Relaxed point defects in Ca2ThHf6O16 (R-3)

Each is one defect in a periodic cell, named by the atoms that it adds and removes. Nearby atoms may have rearranged, and its site needn't be the most stable one. Unless it was free, the lattice is the bulk crystal's, which may come from another functional.

One O vacancy (Ca8Hf24O63Th4), relaxed in r2SCAN:
99
Lattice="-6.4445 -3.7207 8.8027 0 7.4414 8.8027 0 0 -26.408" pbc="T T T"
O -0.823 1.583 -22.84
Hf -0.802 1.846 -20.684
O 0 0 -20.251
O -0.016 3.72 -20.269
O -1.211 1.847 -18.707
Ca 0 0 -17.739
Th -3.201 1.841 -17.566
Ca -0.018 3.714 -17.606
O -5.396 -1.978 -16.533
O -2.062 0.079 -16.499
O -2.17 3.606 -16.534
O -3.216 -1.844 -14.968
Hf -5.2 -1.599 -14.553
Hf -1.977 3.971 -14.554
Hf -1.922 -0.276 -14.524
O -1.424 1.755 -14.094
O -4.199 0.359 -14.006
O -4.038 3.441 -14.033
O -0.96 5.937 -14.038
O -4.993 -1.787 -12.379
O -2.226 -0.353 -12.37
O -1.765 3.77 -12.398
Hf -4.445 0.255 -11.858
Hf -4 3.689 -11.865
Hf -1.198 5.824 -11.881
Hf -1.216 1.589 -11.833
O -3.213 5.568 -11.467
O -3.218 1.842 -11.446
O 0 0 -11.24
O -4.245 -0.106 -9.863
O -1.049 2.031 -9.875
O -4.398 3.695 -9.88
O -0.994 5.469 -9.905
Th -3.25 -1.869 -8.763
Ca 0 0 -8.803
Ca -3.222 1.866 -8.781
Ca -3.207 5.569 -8.803
O -5.345 -1.974 -7.696
O -2.181 -0.116 -7.721
O -5.459 1.941 -7.73
O -2.038 3.759 -7.731
O -6.434 -0.013 -6.165
O -3.222 1.866 -6.206
O 0 0 -6.145
Hf -5.23 1.582 -5.75
Hf -2.451 3.743 -5.752
Hf -5.722 -1.918 -5.722
Hf -1.992 0.259 -5.738
O -0.808 5.33 -5.292
O -4.034 -0.263 -5.203
O -0.961 2.224 -5.23
O -4.661 3.642 -5.235
O -5.637 -1.616 -3.567
O -1.767 0.075 -3.563
O -5.495 1.496 -3.576
O -2.382 4.028 -3.595
Hf -4.001 0.001 -3.055
Hf -1.194 2.133 -3.062
Hf -4.445 3.492 -3.079
Hf -0.768 5.594 -3.03
O -3.215 1.874 -2.664
O -3.24 -1.855 -2.643
O -4.413 0.009 -1.06
O -1.001 1.785 -1.077
O -4.239 3.846 -1.102
O -1.234 5.517 -1.072
Th -6.438 0.028 0.04
Th 0 0 -0.008
Ca -3.219 1.879 0
Ca -0.005 3.718 0.022
O -5.455 -1.774 1.082
O -2.034 0.036 1.072
O -5.482 1.895 1.107
O -2.236 3.797 1.072
O -3.239 1.857 2.638
O -0.005 3.719 2.596
Hf -5.224 -2.125 3.064
Hf -2.46 0.017 3.052
Hf -5.245 2.194 3.081
Hf -2.016 3.447 3.051
O -4.212 4.076 3.511
O -4.656 -0.096 3.6
O -1.445 5.497 3.572
O -5.496 -2.228 5.24
O -2.401 0.29 5.226
O -5.026 1.969 5.235
O -2.297 3.365 5.207
Hf -4.443 -0.257 5.748
Hf -1.25 5.341 5.741
Hf -4.461 3.979 5.772
O -6.431 0.013 6.16
O -4.23 0.097 7.742
O -4.161 3.614 7.731
O -1.046 5.682 7.726
Ca -3.217 5.578 8.825
O -5.253 1.89 9.885
O -3.218 5.578 11.399
Hf -5.673 1.866 11.867
O -5.626 2.153 14.042
